Relaxed point defects in ScPd (Pm-3m)

Each is one defect in a periodic cell, named by the atoms that it adds and removes. Nearby atoms may have rearranged, and its site needn't be the most stable one. Unless it was free, the lattice is the bulk crystal's, which may come from another functional.

One Sc vacancy (Pd27Sc26), relaxed in PBEsol:
53
Lattice="9.7989 0 0 0 9.7989 0 0 0 9.7989" pbc="T T T"
Sc 3.092 0 0
Sc 6.707 0 0
Sc 0 3.092 0
Sc 3.274 3.274 0
Sc 6.525 3.274 0
Sc 3.274 6.525 0
Sc 6.525 6.525 0
Sc 0 6.707 0
Pd 4.899 1.564 1.564
Pd 1.564 4.899 1.564
Pd 4.899 4.899 1.639
Pd 8.235 4.899 1.564
Pd 4.899 8.235 1.564
Pd 1.747 1.747 1.747
Pd 8.052 1.747 1.747
Pd 1.747 8.052 1.747
Pd 8.052 8.052 1.747
Sc 0 0 3.092
Sc 3.274 0 3.274
Sc 6.525 0 3.274
Sc 0 3.274 3.274
Sc 3.275 3.275 3.275
Sc 6.524 3.275 3.275
Sc 0 6.525 3.274
Sc 3.275 6.524 3.275
Sc 6.524 6.524 3.275
Pd 1.564 1.564 4.899
Pd 4.899 1.639 4.899
Pd 8.235 1.564 4.899
Pd 1.639 4.899 4.899
Pd 4.899 4.899 4.899
Pd 8.16 4.899 4.899
Pd 1.564 8.235 4.899
Pd 4.899 8.16 4.899
Pd 8.235 8.235 4.899
Sc 3.274 0 6.525
Sc 6.525 0 6.525
Sc 0 3.274 6.525
Sc 3.275 3.275 6.524
Sc 6.524 3.275 6.524
Sc 0 6.525 6.525
Sc 3.275 6.524 6.524
Sc 6.524 6.524 6.524
Sc 0 0 6.707
Pd 1.747 1.747 8.052
Pd 8.052 1.747 8.052
Pd 1.747 8.052 8.052
Pd 8.052 8.052 8.052
Pd 4.899 1.564 8.235
Pd 1.564 4.899 8.235
Pd 4.899 4.899 8.16
Pd 8.235 4.899 8.235
Pd 4.899 8.235 8.235
